Relaxed point defects in Gd3AlO6 (Cmc21)

Each is one defect in a periodic cell, named by the atoms that it adds and removes. Nearby atoms may have rearranged, and its site needn't be the most stable one. Unless it was free, the lattice is the bulk crystal's, which may come from another functional.

One interstitial O atom (Al6Gd18O37, net moment 42 μB), relaxed in r2SCAN with the lattice free:
61
Lattice="-4.4841 -5.6145 -5.4623 -8.9662 0.0067 -10.9332 0.0017 -11.2233 -16.3943" pbc="T T T"
O -12.093 -14.114 -28.791
Gd -11.667 -12.447 -27.036
Al -8.945 -14.666 -26.944
O -10.288 -13.948 -26.01
O -10.377 -11.067 -25.827
Gd -8.943 -12.384 -24.594
Gd -7.196 -15.592 -24.383
O -5.824 -14.134 -23.319
O -10.394 -11.366 -23.105
O -7.522 -11.356 -23.11
Gd -8.964 -10.047 -21.866
Gd -6.194 -12.394 -21.653
O -4.457 -10.749 -21.036
O -4.481 -13.728 -20.568
O -12.122 -8.328 -20.54
O -7.526 -11.034 -20.379
O -8.965 -8.003 -20.441
Gd -6.244 -9.989 -18.886
Al -4.477 -13.552 -18.827
O -4.48 -11.734 -18.782
Al -8.982 -7.787 -18.684
O -8.97 -6.147 -17.997
O -10.336 -8.552 -17.827
O -7.616 -8.536 -17.821
O -4.47 -8.79 -17.724
O -7.521 -11.397 -17.639
O -1.459 -11.39 -17.644
O -4.492 -11.477 -17.324
Gd -10.684 -6.8 -16.184
Gd -7.238 -6.793 -16.176
Al -4.468 -9.045 -15.953
O -8.992 -5.098 -15.334
O -4.464 -10.626 -15.098
O -5.84 -8.276 -15.108
O -3.105 -8.267 -15.1
O -8.962 -8.03 -15.025
O -12.009 -5.458 -14.914
O -5.913 -5.432 -14.917
Gd -4.47 -6.772 -13.688
Gd -10.669 -4.43 -13.459
Gd -2.775 -10.034 -13.439
Gd -7.249 -4.431 -13.438
O -8.956 -6.12 -12.686
O -1.344 -8.5 -12.392
O -4.476 -8.821 -12.256
O -8.978 -3.17 -12.299
O -5.91 -5.78 -12.189
Gd -4.487 -4.45 -10.944
Gd -7.244 -6.8 -10.734
Gd -1.792 -6.852 -10.643
O -7.602 -2.696 -9.647
O -5.921 -5.445 -9.454
O -3.067 -5.457 -9.436
Gd -4.512 -6.786 -8.203
Gd -1.717 -4.416 -7.979
Al -4.465 -2.176 -7.809
O -3.118 -2.923 -6.923
O -3.047 -5.787 -6.723
Gd -4.475 -4.466 -5.502
Al -0.027 -3.447 -5.041
O -1.378 -2.687 -4.169

One interstitial H atom (Al8Gd24HO48, net moment 55 μB), relaxed in r2SCAN with the lattice free:
81
Lattice="-8.9575 0.0084 -5.4256 17.9205 -0.0146 -0.009 0.0092 -11.2189 0.0022" pbc="T T T"
Gd -8.932 -10.042 -5.418
Gd 0.017 -10.045 -5.416
Gd -4.465 -4.432 -5.42
Gd 4.495 -4.439 -5.422
Gd -7.224 -6.788 -5.182
Gd -1.711 -6.796 -5.181
Gd 1.744 -6.802 -5.191
Gd 7.253 -6.798 -5.191
Gd -6.191 -1.182 -5.183
Gd -2.746 -1.184 -5.177
Gd 2.766 -1.188 -5.186
Gd 6.217 -1.191 -5.195
Al 4.5 -9.054 -4.993
Al -4.467 -9.037 -4.976
Al 0.013 -3.435 -4.988
Al 8.972 -3.439 -4.993
O -4.472 -10.693 -4.32
O 4.428 -10.702 -4.29
O 0.009 -5.091 -4.336
O 8.968 -5.098 -4.343
O -5.831 -8.283 -4.118
O -3.108 -8.287 -4.106
O 3.139 -8.287 -4.124
O 5.843 -8.282 -4.099
O -1.344 -2.68 -4.12
O 1.375 -2.687 -4.122
O 7.612 -2.688 -4.126
O 10.331 -2.691 -4.122
O 0.02 -8.001 -4.028
O 8.968 -8.015 -4.03
O -4.468 -2.39 -4.019
O 4.498 -2.393 -4.026
O 1.444 -11.056 -3.936
O 7.548 -11.067 -3.922
O 10.405 -11.066 -3.941
O -1.421 -11.049 -3.925
O 5.926 -5.451 -3.939
O -5.903 -5.436 -3.933
O -3.034 -5.44 -3.934
O 3.06 -5.444 -3.936
Gd 4.488 -6.776 -2.708
Gd 13.45 -6.781 -2.714
Gd 0.02 -1.171 -2.717
Gd 8.972 -1.177 -2.706
Gd 2.773 -10.021 -2.476
Gd 6.217 -10.033 -2.453
Gd 11.725 -10.028 -2.477
Gd -1.712 -4.41 -2.471
Gd 1.736 -4.416 -2.472
Gd 7.247 -4.422 -2.474
Gd 10.695 -4.422 -2.477
Gd -2.743 -10.023 -2.448
Al 0.022 -7.775 -2.276
Al 8.966 -7.788 -2.276
Al 4.497 -2.173 -2.271
Al 13.449 -2.181 -2.275
O 0.017 -6.119 -1.621
O 8.969 -6.13 -1.628
O 4.503 -0.519 -1.607
O 13.451 -0.525 -1.615
O -1.338 -8.522 -1.414
O 1.374 -8.529 -1.403
O 7.609 -8.537 -1.402
O 10.324 -8.54 -1.411
O 3.134 -2.921 -1.406
O 5.854 -2.929 -1.404
O 12.09 -2.929 -1.408
O 14.81 -2.933 -1.411
O 4.495 -8.823 -1.304
O 13.415 -8.804 -1.323
O 0.015 -3.21 -1.312
O 8.972 -3.216 -1.315
O 3.058 -5.768 -1.22
O 5.925 -5.772 -1.221
O 12.019 -5.771 -1.227
O 14.888 -5.777 -1.227
O -1.391 -0.194 -1.23
O 1.452 -0.157 -1.223
O 7.536 -0.165 -1.218
O 10.402 -0.165 -1.225
H 15.208 -10.022 -0.068

One interstitial Li atom (Al8Gd24LiO48, net moment 57 μB), relaxed in r2SCAN with the lattice free:
81
Lattice="-8.9821 -0.0175 5.4179 -17.9824 -0.0518 -0.0298 -0.0325 -11.2285 -0.0176" pbc="T T T"
Gd -16.218 -6.874 0.157
Gd -10.741 -6.824 0.222
Gd -7.291 -6.809 0.21
Gd -15.252 -1.254 0.192
Gd -11.755 -1.245 0.194
Gd -6.24 -1.236 0.213
Gd -2.777 -1.222 0.224
Gd -1.499 -6.454 0.313
Al -13.489 -9.099 0.37
Al -4.616 -9.119 0.444
Al -18.032 -3.491 0.372
Al -9.003 -3.469 0.439
O -13.485 -10.749 1.041
O -4.557 -10.758 1.079
O -3.196 -8.274 1.115
O -17.853 -5.103 1.147
O -8.972 -5.13 1.079
O -14.854 -8.35 1.235
O -12.146 -8.341 1.249
O -5.936 -8.336 1.308
O -19.349 -2.714 1.303
O -16.662 -2.696 1.25
O -10.359 -2.715 1.298
O -7.628 -2.715 1.281
O -19.471 -11.115 1.412
O -16.585 -11.078 1.427
O -10.449 -11.113 1.42
O -7.582 -11.093 1.448
O -17.959 -8.017 1.359
O -9.024 -8.038 1.367
O -14.943 -5.464 1.411
O -5.911 -5.481 1.439
O -13.507 -2.427 1.35
O -4.503 -2.421 1.376
O -12.068 -5.475 1.478
O -3.031 -5.388 1.519
Gd -13.566 -6.79 2.584
Gd -4.468 -6.783 2.666
Gd -17.981 -1.2 2.661
Gd -8.983 -1.21 2.693
Gd -11.805 -10.159 2.839
Gd -20.76 -10.067 2.874
Gd -15.258 -10.08 2.889
Gd -6.268 -10.072 2.937
Gd -16.272 -4.444 2.9
Gd -7.249 -4.438 2.916
Gd -10.712 -4.493 3.033
Gd -19.72 -4.411 2.984
Al -17.988 -7.818 3.114
Al -9.023 -7.82 3.121
Al -22.491 -2.224 3.097
Al -13.499 -2.224 3.106
O -18.013 -6.173 3.799
O -8.934 -6.162 3.788
O -22.497 -0.573 3.76
O -13.478 -0.561 3.754
O -19.365 -8.581 3.945
O -22.491 -8.886 4.034
O -16.629 -8.579 3.979
O -10.417 -8.552 3.956
O -7.681 -8.587 4
O -23.833 -2.994 3.965
O -21.125 -2.956 3.985
O -14.856 -2.964 3.98
O -12.156 -2.991 3.982
O -13.506 -8.895 4.09
O -23.884 -5.845 4.125
O -14.957 -5.812 4.136
O -17.985 -3.24 4.101
O -8.908 -3.185 4.07
O -19.431 -0.19 4.148
O -12.117 -6.074 4.191
O -21.044 -5.818 4.169
O -16.537 -0.199 4.161
O -10.448 -0.198 4.166
O -7.578 -0.176 4.191
Li -12.03 -7.938 4.57
Gd -18.001 -10.102 5.375
Gd -9.053 -10.056 5.384
Gd -22.475 -4.489 5.376
Gd -13.463 -4.521 5.371

One interstitial F atom (Al8FGd24O48, net moment 55 μB), relaxed in r2SCAN with the lattice free:
81
Lattice="-8.9909 -0.0278 -5.3963 18.0021 0.0501 -0.0336 -0.0315 -11.2408 -0.0057" pbc="T T T"
Gd 8.997 -10.026 -5.41
Gd -4.522 -4.47 -5.393
Gd 4.487 -4.435 -5.419
Gd -7.296 -6.842 -5.156
Gd -1.748 -6.836 -5.161
Gd 1.711 -6.805 -5.181
Gd 7.252 -6.803 -5.188
Gd -6.241 -1.247 -5.157
Gd 2.765 -1.231 -5.196
Gd 6.213 -1.179 -5.152
Gd -2.778 -1.228 -5.123
Al -4.544 -9.083 -4.951
Al 4.498 -9.056 -4.969
Al 0.017 -3.48 -4.988
Al 8.957 -3.417 -4.99
O -4.565 -10.731 -4.282
O 0.015 -5.132 -4.33
O 8.969 -5.076 -4.349
O 4.527 -10.684 -4.246
O -1.343 -2.74 -4.155
O -5.9 -8.33 -4.086
O -3.171 -8.33 -4.102
O 3.123 -8.308 -4.118
O 5.85 -8.281 -4.105
O 1.354 -2.715 -4.1
O 7.611 -2.665 -4.098
O 10.316 -2.658 -4.139
O -1.355 -10.962 -3.961
O -0.002 -8.015 -4.021
O 8.981 -7.994 -4.035
O -4.646 -2.517 -4.029
O 4.491 -2.379 -4.003
O 1.445 -11.097 -3.926
O 7.535 -11.058 -3.904
O 10.413 -11.071 -3.932
O -5.958 -5.502 -3.917
O -3.072 -5.481 -3.909
O 3.036 -5.461 -3.915
O 5.929 -5.447 -3.927
F -2.912 -1.195 -2.861
Gd 4.482 -6.782 -2.709
Gd 13.484 -6.778 -2.718
Gd -0.036 -1.166 -2.711
Gd 8.991 -1.164 -2.703
Gd -2.785 -10.09 -2.483
Gd 2.754 -10.048 -2.474
Gd 6.192 -10.023 -2.459
Gd 11.753 -10.039 -2.465
Gd 1.695 -4.428 -2.468
Gd 7.263 -4.418 -2.468
Gd 10.764 -4.35 -2.504
Gd -1.774 -4.416 -2.446
Al -0.024 -7.8 -2.267
Al 8.982 -7.764 -2.284
Al 4.482 -2.173 -2.251
Al 13.581 -2.07 -2.301
O -0.033 -6.14 -1.615
O 8.962 -6.114 -1.627
O 4.472 -0.526 -1.573
O 12.161 -2.902 -1.451
O 13.279 -0.477 -1.454
O -1.385 -8.553 -1.408
O 1.341 -8.549 -1.4
O 7.625 -8.53 -1.421
O 10.357 -8.506 -1.431
O 3.11 -2.94 -1.415
O 5.844 -2.929 -1.389
O 4.469 -8.833 -1.309
O 13.498 -8.816 -1.329
O -0.046 -3.208 -1.315
O 9.017 -3.207 -1.343
O 14.812 -2.966 -1.291
O 3.029 -5.787 -1.22
O 5.922 -5.778 -1.226
O 12.04 -5.75 -1.24
O 14.914 -5.761 -1.247
O 1.428 -0.156 -1.228
O 7.536 -0.149 -1.208
O 10.398 -0.133 -1.23
O -1.404 -0.118 -1.129
Gd 8.998 -10.01 -0.029

One interstitial Na atom (Al8Gd24NaO48, net moment 55.4 μB), relaxed in r2SCAN with the lattice free:
81
Lattice="-8.9846 -0.0436 5.4336 -17.9849 -0.1032 -0.0261 -0.0649 -11.2599 -0.0166" pbc="T T T"
Na -6.487 -9.853 -0.018
Gd -13.506 -4.56 -0.021
Gd -16.249 -6.952 0.196
Gd -10.724 -6.88 0.217
Gd -7.295 -6.797 0.225
Gd -1.664 -6.759 0.232
Gd -15.259 -1.359 0.17
Gd -6.348 -1.437 0.177
Gd -11.814 -1.294 0.219
Gd -2.802 -1.191 0.236
Al -13.471 -9.157 0.378
Al -18.029 -3.55 0.405
Al -9.064 -3.534 0.42
Al -4.294 -8.977 0.454
O -13.531 -10.82 1.031
O -4.421 -10.646 1.077
O -18.01 -5.214 1.052
O -9.035 -5.191 1.065
O -14.83 -8.418 1.256
O -12.112 -8.424 1.258
O -5.748 -8.283 1.272
O -2.993 -8.259 1.35
O -19.379 -2.796 1.285
O -16.661 -2.812 1.271
O -10.412 -2.78 1.29
O -7.712 -2.78 1.307
O -19.462 -11.22 1.443
O -16.618 -11.235 1.409
O -7.573 -11.126 1.439
O -17.948 -8.154 1.377
O -8.985 -8.122 1.375
O -13.525 -2.503 1.372
O -4.553 -2.4 1.371
O -10.512 -11.205 1.461
O -14.938 -5.584 1.46
O -12.077 -5.556 1.476
O -5.952 -5.461 1.478
O -3.065 -5.446 1.478
Gd -15.239 -10.209 2.728
Gd -22.48 -6.891 2.686
Gd -13.499 -6.89 2.707
Gd -17.987 -1.283 2.687
Gd -8.998 -1.229 2.716
Gd -20.778 -10.175 2.902
Gd -11.805 -10.126 2.94
Gd -16.284 -4.563 2.906
Gd -19.731 -4.535 2.933
Gd -10.755 -4.496 2.935
Gd -6.237 -10.136 2.998
Gd -7.301 -4.507 2.971
Al -17.962 -7.929 3.134
Al -9.001 -7.879 3.132
Al -22.519 -2.32 3.108
Al -13.513 -2.261 3.125
O -17.98 -6.262 3.783
O -8.99 -6.214 3.791
O -22.536 -0.664 3.773
O -13.542 -0.598 3.771
O -19.333 -8.695 3.991
O -16.595 -8.663 4.003
O -10.371 -8.622 4
O -7.643 -8.627 4.014
O -23.874 -3.093 3.969
O -21.158 -3.059 3.985
O -14.879 -3.048 3.967
O -12.161 -3.002 4.013
O -22.485 -8.975 4.064
O -13.5 -8.933 4.134
O -17.993 -3.317 4.108
O -9.027 -3.266 4.11
O -23.916 -5.935 4.175
O -21.043 -5.905 4.184
O -14.924 -5.874 4.186
O -12.058 -5.874 4.197
O -19.463 -0.303 4.183
O -16.557 -0.219 4.18
O -10.439 -0.223 4.201
O -7.573 -0.216 4.181
Gd -18.203 -10.219 5.401
Gd -9.064 -10.136 5.403
Gd -13.481 -4.548 5.407

One interstitial Zn atom (Al8Gd24O48Zn, net moment 56 μB), relaxed in r2SCAN with the lattice free:
81
Lattice="-9.0297 0.0617 -5.4093 18.0922 -0.1286 -0.0544 0.0806 -11.2485 -0.0055" pbc="T T T"
Gd 0.091 -10.093 -5.427
Gd 6.359 -1.282 -5.321
Zn 6.682 -9.792 -5.242
Gd -7.254 -6.765 -5.184
Gd -1.71 -6.842 -5.188
Gd 1.77 -6.81 -5.235
Gd 7.404 -6.772 -5.23
Gd -6.163 -1.19 -5.181
Gd -2.716 -1.238 -5.175
Gd 2.821 -1.197 -5.199
Al 4.443 -9.095 -5.055
Al -4.487 -9.048 -4.974
Al 0.079 -3.471 -5.015
Al 9.111 -3.5 -5.036
O 9.065 -5.164 -4.388
O 0.056 -5.126 -4.359
O -4.478 -10.704 -4.32
O 4.278 -10.714 -4.261
O -5.882 -8.295 -4.162
O 10.489 -2.79 -4.169
O -1.286 -2.717 -4.152
O 1.446 -2.732 -4.151
O 7.768 -2.72 -4.161
O -3.139 -8.292 -4.093
O 3.156 -8.262 -4.147
O 5.874 -8.312 -4.098
O 9.076 -8.096 -4.086
O 4.61 -2.41 -4.07
O 10.615 -11.233 -4.008
O 1.482 -11.104 -3.972
O 0.042 -8.027 -4.044
O 3.126 -5.455 -3.969
O 6.024 -5.482 -3.977
O -3.023 -5.449 -3.953
O -4.459 -2.409 -4.033
O -1.381 -11.106 -3.931
O 7.736 -11.027 -3.921
O -5.931 -5.424 -3.942
Gd 13.594 -6.889 -2.757
Gd 0.061 -1.211 -2.755
Gd 4.556 -6.81 -2.748
Gd 9.074 -1.237 -2.743
Gd -2.741 -10.086 -2.466
Gd 11.875 -10.121 -2.525
Gd 2.853 -10.047 -2.548
Gd 7.358 -4.494 -2.493
Gd 10.835 -4.499 -2.53
Gd -1.695 -4.42 -2.502
Gd 1.797 -4.443 -2.494
Gd 6.299 -10.157 -2.355
Al 9.054 -7.893 -2.321
Al 0.053 -7.797 -2.292
Al 13.594 -2.296 -2.335
Al 4.609 -2.233 -2.308
O 9.063 -6.228 -1.675
O 13.603 -0.642 -1.686
O 0.053 -6.144 -1.622
O 4.664 -0.6 -1.592
O 10.408 -8.651 -1.458
O 12.243 -3.032 -1.455
O 14.979 -3.048 -1.5
O 13.402 -8.829 -1.398
O 1.417 -8.568 -1.442
O 7.697 -8.634 -1.416
O -1.303 -8.52 -1.407
O 9.104 -3.3 -1.36
O 3.234 -2.973 -1.444
O 5.953 -3.022 -1.438
O 4.574 -8.895 -1.322
O 6.014 -5.851 -1.255
O 12.152 -5.856 -1.278
O 15.059 -5.882 -1.281
O 0.057 -3.254 -1.331
O 1.602 -0.215 -1.266
O 10.506 -0.24 -1.262
O 3.115 -5.825 -1.247
O -1.202 -0.286 -1.228
O 7.63 -0.257 -1.235
Gd 0.314 -10.144 -0.068
Gd 4.571 -4.516 -0.03
Gd 13.597 -4.543 -0.049

One interstitial P atom (Al8Gd24O48P, net moment 55 μB), relaxed in r2SCAN with the lattice free:
81
Lattice="-9.0087 0.0294 5.4488 -18.0279 -0.0187 -0.0176 -0.0123 -11.298 -0.0799" pbc="T T T"
Gd -18.026 -10.156 -0.083
Gd -13.506 -4.535 -0.017
Gd -4.492 -4.446 -0.018
Gd -15.293 -1.304 0.143
Gd -16.279 -6.906 0.218
Gd -10.753 -6.909 0.201
Gd -1.778 -6.855 0.169
Gd -11.842 -1.234 0.23
Gd -6.264 -1.161 0.228
Gd -2.775 -1.19 0.223
Al -13.499 -9.136 0.341
Al -4.478 -9.077 0.37
Gd -7.374 -6.53 0.411
Al -18.066 -3.502 0.419
Al -9.04 -3.414 0.421
O -13.511 -10.82 0.96
O -4.483 -10.733 1.048
O -18.064 -5.144 1.094
O -9.076 -5.061 1.101
O -14.846 -8.41 1.234
O -12.136 -8.397 1.213
O -18.127 -8.024 1.244
O -16.59 -11.266 1.348
O -3.125 -8.336 1.294
O -5.79 -8.25 1.333
O -16.684 -2.764 1.26
O -19.423 -2.727 1.272
O -10.409 -2.688 1.289
O -7.675 -2.681 1.3
O -19.482 -11.153 1.389
O -10.489 -11.186 1.401
O -7.612 -11.143 1.423
O -9.058 -7.989 1.414
O -13.551 -2.444 1.395
O -4.5 -2.381 1.384
O -14.974 -5.531 1.488
O -12.082 -5.538 1.463
O -3.06 -5.484 1.465
O -5.907 -5.341 1.562
Gd -15.111 -10.388 2.701
Gd -22.52 -6.819 2.691
Gd -13.533 -6.839 2.734
Gd -18.057 -1.222 2.691
Gd -9.021 -1.175 2.733
Gd -20.836 -10.126 2.847
Gd -6.258 -10.071 2.873
Gd -11.702 -10.026 2.899
Gd -19.772 -4.463 2.919
Gd -16.276 -4.447 2.93
Gd -10.759 -4.443 2.91
Al -18.139 -7.837 2.998
Gd -7.273 -4.384 3.035
Al -22.522 -2.204 3.123
Al -8.981 -7.8 3.156
Al -13.51 -2.211 3.154
O -16.751 -8.916 3.286
O -17.974 -6.263 3.804
O -8.982 -6.14 3.807
O -22.559 -0.554 3.793
O -13.498 -0.545 3.811
O -22.522 -8.908 4.037
O -19.383 -8.631 3.975
O -10.319 -8.588 3.999
O -7.609 -8.569 3.996
O -23.886 -2.96 4.002
O -21.181 -2.968 4.008
O -14.875 -2.942 4.019
O -12.132 -2.926 4.012
O -13.216 -8.791 4.071
O -18.041 -3.286 4.103
O -9.029 -3.218 4.127
O -23.967 -5.812 4.218
O -21.075 -5.818 4.183
O -12.102 -5.757 4.166
O -16.656 -0.325 4.172
O -19.526 -0.215 4.189
O -10.423 -0.133 4.223
O -7.574 -0.145 4.195
O -14.975 -5.758 4.259
P -15.906 -8.806 4.733
Gd -18.144 -10.231 5.363

One interstitial Ni atom (Al8Gd24NiO48, net moment 56 μB), relaxed in r2SCAN with the lattice free:
81
Lattice="-8.9962 -0.0255 5.4071 -18.0265 0.0093 -0.0569 0.0059 -11.2224 0.0623" pbc="T T T"
Gd -9.015 -10.044 0.046
Gd -17.779 -10.005 0.057
Ni -2.295 -9.87 0.24
Gd -16.279 -6.754 0.194
Gd -10.746 -6.801 0.224
Gd -7.261 -6.793 0.212
Gd -1.708 -6.816 0.19
Gd -15.21 -1.222 0.187
Gd -11.775 -1.183 0.24
Gd -6.258 -1.18 0.227
Gd -2.746 -1.272 0.262
Al -4.599 -9.099 0.386
Al -13.544 -9.047 0.411
Al -18.004 -3.444 0.399
Al -9.002 -3.419 0.441
O -18.002 -5.108 1.035
O -13.524 -10.703 1.068
O -4.756 -10.729 1.133
O -9.001 -5.074 1.091
O -3.124 -8.444 1.219
O -14.928 -8.311 1.249
O -12.19 -8.269 1.264
O -5.862 -8.261 1.321
O -8.97 -7.976 1.349
O -19.377 -2.733 1.274
O -16.637 -2.707 1.267
O -10.364 -2.665 1.306
O -7.655 -2.662 1.329
O -17.994 -7.984 1.366
O -14.938 -5.439 1.449
O -13.504 -2.41 1.369
O -4.477 -2.418 1.392
O -16.523 -11.119 1.51
O -7.638 -11.056 1.544
O -3.05 -5.522 1.491
O -12.052 -5.424 1.461
O -5.929 -5.44 1.483
O -19.349 -11.134 1.583
O -10.471 -11.056 1.576
Gd -13.511 -6.763 2.677
Gd -4.509 -6.807 2.721
Gd -17.983 -1.208 2.704
Gd -9.036 -1.129 2.726
Gd -6.208 -10.059 2.945
Gd -19.727 -4.472 2.903
Gd -16.262 -4.416 2.926
Gd -10.715 -4.411 2.924
Gd -7.253 -4.409 2.944
Gd -20.764 -10.092 2.995
Gd -15.238 -10.045 2.96
Gd -11.813 -9.948 2.989
Al -18.018 -7.801 3.126
Al -8.95 -7.745 3.102
Al -22.477 -2.204 3.092
Al -13.508 -2.168 3.122
O -22.45 -0.544 3.723
O -13.549 -0.508 3.741
O -18.013 -6.142 3.773
O -8.908 -6.093 3.785
O -10.393 -8.378 3.855
O -19.392 -8.555 3.976
O -16.679 -8.564 4.006
O -7.635 -8.545 4.005
O -21.125 -2.966 3.964
O -23.843 -2.946 3.959
O -14.849 -2.947 3.997
O -12.119 -2.895 3.981
O -22.522 -8.845 4.059
O -13.667 -8.74 4.059
O -23.929 -5.779 4.132
O -17.997 -3.241 4.091
O -9.002 -3.193 4.117
O -21.064 -5.814 4.151
O -14.938 -5.763 4.167
O -12.047 -5.756 4.175
O -19.44 -0.19 4.202
O -16.569 -0.168 4.173
O -7.487 -0.206 4.174
O -10.449 -11.198 4.374
Gd -22.483 -4.467 5.369
Gd -13.489 -4.475 5.415

One interstitial B atom (Al8BGd24O48, net moment 55 μB), relaxed in r2SCAN with the lattice free:
81
Lattice="-8.9874 0.0008 5.3989 -18.0285 0.0378 -0.0889 0.023 -11.1742 0.0372" pbc="T T T"
Gd -8.985 -10.001 0.013
Gd -13.541 -4.411 -0.042
Gd -16.332 -6.788 0.115
Gd -15.158 -1.059 0.107
Gd -10.809 -6.791 0.152
Gd -7.274 -6.762 0.246
Gd -1.734 -6.721 0.239
Gd -11.733 -1.205 0.197
Gd -2.755 -1.19 0.229
Al -13.507 -9.184 0.321
Gd -6.222 -1.188 0.293
Al -8.99 -3.424 0.392
Al -17.988 -3.33 0.357
Al -4.436 -8.999 0.505
B -15.634 -9.622 0.556
O -8.979 -5.074 1.045
O -17.947 -4.998 0.993
O -13.195 -10.756 1.141
O -4.372 -10.668 1.109
O -12.263 -8.237 1.233
O -19.367 -2.627 1.245
O -16.651 -2.52 1.23
O -14.971 -8.494 1.331
O -5.821 -8.25 1.315
O -3.072 -8.234 1.337
O -18.047 -7.901 1.324
O -9.101 -7.936 1.305
O -10.358 -2.691 1.262
O -7.639 -2.67 1.28
O -19.348 -10.983 1.416
O -16.342 -10.596 1.417
O -14.959 -5.527 1.423
O -12.081 -5.41 1.446
O -13.53 -2.403 1.355
O -4.495 -2.389 1.4
O -10.357 -11.002 1.466
O -7.492 -10.973 1.526
O -5.943 -5.403 1.481
O -3.05 -5.385 1.477
Gd -18.006 -1.132 2.644
Gd -13.476 -6.748 2.691
Gd -4.489 -6.736 2.706
Gd -8.997 -1.159 2.679
Gd -20.743 -9.963 2.872
Gd -11.751 -9.993 2.881
Gd -19.734 -4.363 2.874
Gd -16.269 -4.403 2.869
Gd -10.739 -4.378 2.907
Gd -7.268 -4.374 2.947
Al -9.09 -7.658 3.044
Al -17.979 -7.735 3.088
Al -13.527 -2.164 3.109
Al -22.495 -2.141 3.065
Gd -15.117 -10 3.217
Gd -6.25 -9.927 3.16
O -17.998 -6.069 3.712
O -22.494 -0.488 3.731
O -7.682 -8.344 3.794
O -9.082 -6.028 3.76
O -13.545 -0.518 3.803
O -23.867 -2.867 3.931
O -21.144 -2.898 3.932
O -22.377 -8.702 4.002
O -19.324 -8.506 3.953
O -16.618 -8.478 3.996
O -10.387 -8.452 3.964
O -18.002 -3.163 4.034
O -14.877 -2.925 3.982
O -12.152 -2.897 3.978
O -13.433 -8.754 4.144
O -23.981 -5.704 4.106
O -21.085 -5.704 4.107
O -9.007 -3.177 4.089
O -19.436 -0.154 4.104
O -16.562 -0.197 4.147
O -10.511 -0.154 4.121
O -14.962 -5.742 4.151
O -12.089 -5.744 4.159
O -7.683 -0.252 4.208
Gd -9.07 -9.926 5.344
Gd -13.517 -4.413 5.383
